Relaxed structures: InGaS2Se

Sheets with different numbers of (010) layers were taken from layered InGaS2Se, stacked as in the bulk. Indices refer to the conventional cell of the ordered crystal (Cmc21). Each sheet stands free in vacuum, and its atoms and in-plane lattice relaxed.

InGaS2Se (Cmc21), relaxed in HSE06+D3 (VASP):
{"group": "Cmc2_1", "cell": {"a": 3.847, "b": 19.868, "c": 6.209}, "sites": [["Ga", "4a", 0, 0.3806, 0.5514], ["In", "4a", 0, 0.1704, 0.4989], ["S", "4a", 0, 0.2792, 0.7381], ["S", "4a", 0, 0.3883, 0.1928], ["Se", "4a", 0, 0.0644, 0.2087]]}

InGaS2Se (Cmc21), relaxed in rVV10 (our DFT code):
{"group": "Cmc2_1", "cell": {"a": 3.932, "b": 19.527, "c": 6.322}, "sites": [["Ga", "4a", 0, 0.3848, 0.9499], ["In", "4a", 0, 0.1679, 0.999], ["S", "4a", 0, 0.28, 0.7622], ["S", "4a", 0, 0.3945, 0.3078], ["Se", "4a", 0, 0.0579, 0.2912]]}

InGaS2Se (Cmc21), relaxed in r2SCAN+D3(BJ)-ATM (our DFT code):
{"group": "Cmc2_1", "cell": {"a": 3.848, "b": 19.648, "c": 6.22}, "sites": [["Ga", "4a", 0, 0.382, 0.9484], ["In", "4a", 0, 0.1694, 0.0013], ["S", "4a", 0, 0.2794, 0.7619], ["S", "4a", 0, 0.3904, 0.3063], ["Se", "4a", 0, 0.062, 0.2921]]}

InGaS2Se (Cmc21), relaxed in LDA (CP2K):
{"group": "Cmc2_1", "cell": {"a": 3.82, "b": 19.108, "c": 6.161}, "sites": [["Ga", "4a", 0, 0.3837, 0.9495], ["In", "4a", 0, 0.1678, 0.0007], ["S", "4a", 0, 0.2794, 0.7596], ["S", "4a", 0, 0.3949, 0.3092], ["Se", "4a", 0, 0.0581, 0.2911]]}

A sheet of InGaS2Se (Cmc21), 1 layer, relaxed in HSE06+D3 (VASP):
10
Lattice="6.2207 0 0 0 3.8516 0 0 0 20.5031" pbc="T T F"
Se 4.928 0 6.566
S 1.91 1.926 7.501
Ga 5.902 1.926 7.664
In 3.116 0 8.667
S 4.736 1.926 9.674
S 1.626 0 10.83
In 0.006 1.926 11.836
Ga 2.791 0 12.839
S 5.02 0 13.002
Se 1.817 1.926 13.937

A sheet of InGaS2Se (Cmc21), 1 layer, relaxed in rVV10 (our DFT code):
10
Lattice="6.323 0 0 0 3.9141 0 0 0 20.5031" pbc="T T F"
Se 5.007 0 6.498
S 1.945 1.957 7.416
Ga 6.008 1.957 7.625
In 3.153 0 8.642
S 4.817 1.957 9.67
S 1.655 0 10.833
In 6.315 1.957 11.861
Ga 2.846 0 12.878
S 5.106 0 13.087
Se 1.846 1.957 14.006

A sheet of InGaS2Se (Cmc21), 1 layer, relaxed in r2SCAN+D3(BJ) (our DFT code):
10
Lattice="6.2182 0 0 0 3.8376 0 0 0 20.5031" pbc="T T F"
Se 4.931 0 6.558
S 1.904 1.919 7.484
Ga 5.898 1.919 7.667
In 3.116 0 8.664
S 4.734 1.919 9.68
S 1.625 0 10.823
In 0.007 1.919 11.84
Ga 2.789 0 12.836
S 5.013 0 13.019
Se 1.822 1.919 13.945

A sheet of InGaS2Se (Cmc21), 1 layer, relaxed in r2SCAN+D3(BJ)-ATM (our DFT code):
10
Lattice="6.2218 0 0 0 3.8401 0 0 0 20.5031" pbc="T T F"
Se 4.934 0 6.558
S 1.905 1.92 7.485
Ga 5.902 1.92 7.667
In 3.118 0 8.663
S 4.736 1.92 9.68
S 1.626 0 10.824
In 0.007 1.92 11.84
Ga 2.791 0 12.836
S 5.016 0 13.018
Se 1.824 1.92 13.945

A sheet of InGaS2Se (Cmc21), 1 layer, relaxed in LDA (CP2K):
10
Lattice="6.1652 0 0 0 3.8041 0 0 0 20.5031" pbc="T T F"
Se 4.882 0 6.595
S 1.904 1.902 7.473
Ga 5.857 1.902 7.712
In 3.085 0 8.675
S 4.679 1.902 9.7
S 1.596 0 10.803
In 0.002 1.902 11.828
Ga 2.775 0 12.792
S 4.987 0 13.03
Se 1.8 1.902 13.908

A sheet of InGaS2Se (Cmc21), 2 layers, relaxed in HSE06+D3 (VASP):
20
Lattice="6.2039 0 0 0 3.8423 0 0 0 30.2676" pbc="T T F"
Se 4.911 0 6.469
S 1.908 1.921 7.408
Ga 5.885 1.921 7.569
In 3.108 0 8.58
S 4.726 1.921 9.583
S 1.625 0 10.745
In 0.007 1.921 11.746
Ga 2.782 0 12.76
S 5.008 0 12.915
Se 1.805 1.921 13.853
Se 4.907 1.921 16.415
S 1.906 0 17.352
Ga 5.884 0 17.507
In 3.109 1.921 18.521
S 4.727 0 19.522
S 1.624 1.921 20.685
In 0.006 0 21.687
Ga 2.783 1.921 22.699
S 5.01 1.921 22.86
Se 1.809 0 23.799

A sheet of InGaS2Se (Cmc21), 2 layers, relaxed in rVV10 (our DFT code):
20
Lattice="6.3219 0 0 0 3.9238 0 0 0 30.2676" pbc="T T F"
Se 5.008 0 6.501
S 1.945 1.962 7.418
Ga 6.007 1.962 7.627
In 3.152 0 8.642
S 4.814 1.962 9.67
S 1.658 0 10.832
In 6.315 1.962 11.853
Ga 2.844 0 12.879
S 5.106 0 13.075
Se 1.841 1.962 14.001
Se 5.002 1.962 16.266
S 1.945 0 17.193
Ga 6.005 0 17.389
In 3.154 1.962 18.414
S 4.819 0 19.435
S 1.653 1.962 20.598
In 6.313 0 21.626
Ga 2.846 1.962 22.641
S 5.106 1.962 22.849
Se 1.847 0 23.767

A sheet of InGaS2Se (Cmc21), 2 layers, relaxed in r2SCAN+D3(BJ) (our DFT code):
20
Lattice="6.2151 0 0 0 3.8415 0 0 0 30.2676" pbc="T T F"
Se 4.929 0 6.547
S 1.904 1.921 7.475
Ga 5.895 1.921 7.654
In 3.115 0 8.653
S 4.732 1.921 9.668
S 1.628 0 10.814
In 0.008 1.921 11.824
Ga 2.786 0 12.83
S 5.011 0 13
Se 1.814 1.921 13.931
Se 4.921 1.921 16.336
S 1.903 0 17.268
Ga 5.894 0 17.437
In 3.116 1.921 18.443
S 4.735 0 19.453
S 1.625 1.921 20.6
In 0.007 0 21.614
Ga 2.788 1.921 22.613
S 5.012 1.921 22.793
Se 1.821 0 23.721

A sheet of InGaS2Se (Cmc21), 2 layers, relaxed in r2SCAN+D3(BJ)-ATM (our DFT code):
20
Lattice="6.2202 0 0 0 3.8445 0 0 0 30.2676" pbc="T T F"
Se 4.934 0 6.528
S 1.905 1.922 7.456
Ga 5.9 1.922 7.635
In 3.117 0 8.633
S 4.736 1.922 9.647
S 1.629 0 10.796
In 0.008 1.922 11.806
Ga 2.789 0 12.812
S 5.015 0 12.98
Se 1.816 1.922 13.913
Se 4.926 1.922 16.355
S 1.904 0 17.287
Ga 5.899 0 17.456
In 3.118 1.922 18.462
S 4.739 0 19.472
S 1.626 1.922 20.62
In 0.007 0 21.635
Ga 2.79 1.922 22.633
S 5.015 1.922 22.812
Se 1.824 0 23.74

A sheet of InGaS2Se (Cmc21), 2 layers, relaxed in LDA (CP2K):
20
Lattice="6.1624 0 0 0 3.8117 0 0 0 30.2676" pbc="T T F"
Se 4.879 0 6.687
S 1.905 1.906 7.571
Ga 5.854 1.906 7.799
In 3.084 0 8.771
S 4.678 1.906 9.79
S 1.6 0 10.904
In 0.004 1.906 11.919
Ga 2.77 0 12.898
S 4.986 0 13.119
Se 1.794 1.906 14.013
Se 4.875 1.906 16.255
S 1.904 0 17.149
Ga 5.851 0 17.369
In 3.085 1.906 18.349
S 4.681 0 19.363
S 1.596 1.906 20.478
In 0.003 0 21.497
Ga 2.773 1.906 22.468
S 4.986 1.906 22.697
Se 1.798 0 23.58

A sheet of InGaS2Se (Cmc21), 3 layers, relaxed in rVV10 (our DFT code):
30
Lattice="6.3231 0 0 0 3.9293 0 0 0 40.0321" pbc="T T F"
Se 5.01 0 6.536
S 1.945 1.965 7.451
Ga 6.008 1.965 7.66
In 3.153 0 8.672
S 4.814 1.965 9.702
S 1.658 0 10.861
In 6.317 1.965 11.881
Ga 2.846 0 12.905
S 5.108 0 13.1
Se 1.843 1.965 14.026
Se 5.004 1.965 16.271
S 1.945 0 17.199
Ga 6.006 0 17.392
In 3.155 1.965 18.415
S 4.818 0 19.435
S 1.656 1.965 20.597
In 6.317 0 21.617
Ga 2.844 1.965 22.64
S 5.106 1.965 22.833
Se 1.842 0 23.761
Se 5.004 0 26.006
S 1.946 1.965 26.932
Ga 6.007 1.965 27.127
In 3.155 0 28.151
S 4.819 1.965 29.172
S 1.652 0 30.331
In 6.314 1.965 31.36
Ga 2.847 0 32.372
S 5.107 0 32.581
Se 1.849 1.965 33.497

A sheet of InGaS2Se (Cmc21), 3 layers, relaxed in r2SCAN+D3(BJ) (our DFT code):
30
Lattice="6.2136 0 0 0 3.842 0 0 0 40.0321" pbc="T T F"
Se 4.927 0 6.526
S 1.904 1.921 7.455
Ga 5.894 1.921 7.633
In 3.114 0 8.634
S 4.732 1.921 9.647
S 1.628 0 10.795
In 0.008 1.921 11.805
Ga 2.786 0 12.812
S 5.01 0 12.981
Se 1.813 1.921 13.913
Se 4.92 1.921 16.322
S 1.904 0 17.256
Ga 5.893 0 17.423
In 3.115 1.921 18.432
S 4.735 0 19.44
S 1.628 1.921 20.593
In 0.009 0 21.6
Ga 2.786 1.921 22.609
S 5.01 1.921 22.776
Se 1.813 0 23.71
Se 4.92 0 26.119
S 1.903 1.921 27.051
Ga 5.892 1.921 27.22
In 3.115 0 28.227
S 4.734 1.921 29.237
S 1.625 0 30.385
In 0.007 1.921 31.398
Ga 2.787 0 32.399
S 5.011 0 32.577
Se 1.821 1.921 33.506

A sheet of InGaS2Se (Cmc21), 3 layers, relaxed in r2SCAN+D3(BJ)-ATM (our DFT code):
30
Lattice="6.2195 0 0 0 3.8462 0 0 0 40.0321" pbc="T T F"
Se 4.933 0 6.506
S 1.905 1.923 7.434
Ga 5.9 1.923 7.613
In 3.117 0 8.611
S 4.735 1.923 9.625
S 1.629 0 10.772
In 0.008 1.923 11.782
Ga 2.789 0 12.788
S 5.015 0 12.956
Se 1.816 1.923 13.889
Se 4.926 1.923 16.324
S 1.905 0 17.258
Ga 5.898 0 17.424
In 3.118 1.923 18.432
S 4.739 0 19.44
S 1.629 1.923 20.592
In 0.008 0 21.6
Ga 2.789 1.923 22.608
S 5.014 1.923 22.774
Se 1.816 0 23.708
Se 4.926 0 26.143
S 1.905 1.923 27.076
Ga 5.899 1.923 27.244
In 3.118 0 28.25
S 4.738 1.923 29.26
S 1.625 0 30.407
In 0.007 1.923 31.421
Ga 2.79 0 32.42
S 5.015 0 32.598
Se 1.824 1.923 33.526

A sheet of InGaS2Se (Cmc21), 3 layers, relaxed in LDA (CP2K):
30
Lattice="6.1611 0 0 0 3.8124 0 0 0 40.0321" pbc="T T F"
Se 4.88 0 6.771
S 1.905 1.906 7.653
Ga 5.854 1.906 7.884
In 3.084 0 8.853
S 4.676 1.906 9.874
S 1.598 0 10.985
In 0.003 1.906 12.003
Ga 2.77 0 12.977
S 4.985 0 13.203
Se 1.795 1.906 14.094
Se 4.871 1.906 16.343
S 1.904 0 17.242
Ga 5.848 0 17.457
In 3.084 1.906 18.443
S 4.681 0 19.453
S 1.6 1.906 20.579
In 0.004 0 21.589
Ga 2.768 1.906 22.575
S 4.984 1.906 22.79
Se 1.791 0 23.689
Se 4.875 0 25.938
S 1.904 1.906 26.83
Ga 5.85 1.906 27.055
In 3.084 0 28.029
S 4.679 1.906 29.047
S 1.596 0 30.158
In 0.004 1.906 31.179
Ga 2.773 0 32.148
S 4.986 0 32.379
Se 1.8 1.906 33.261
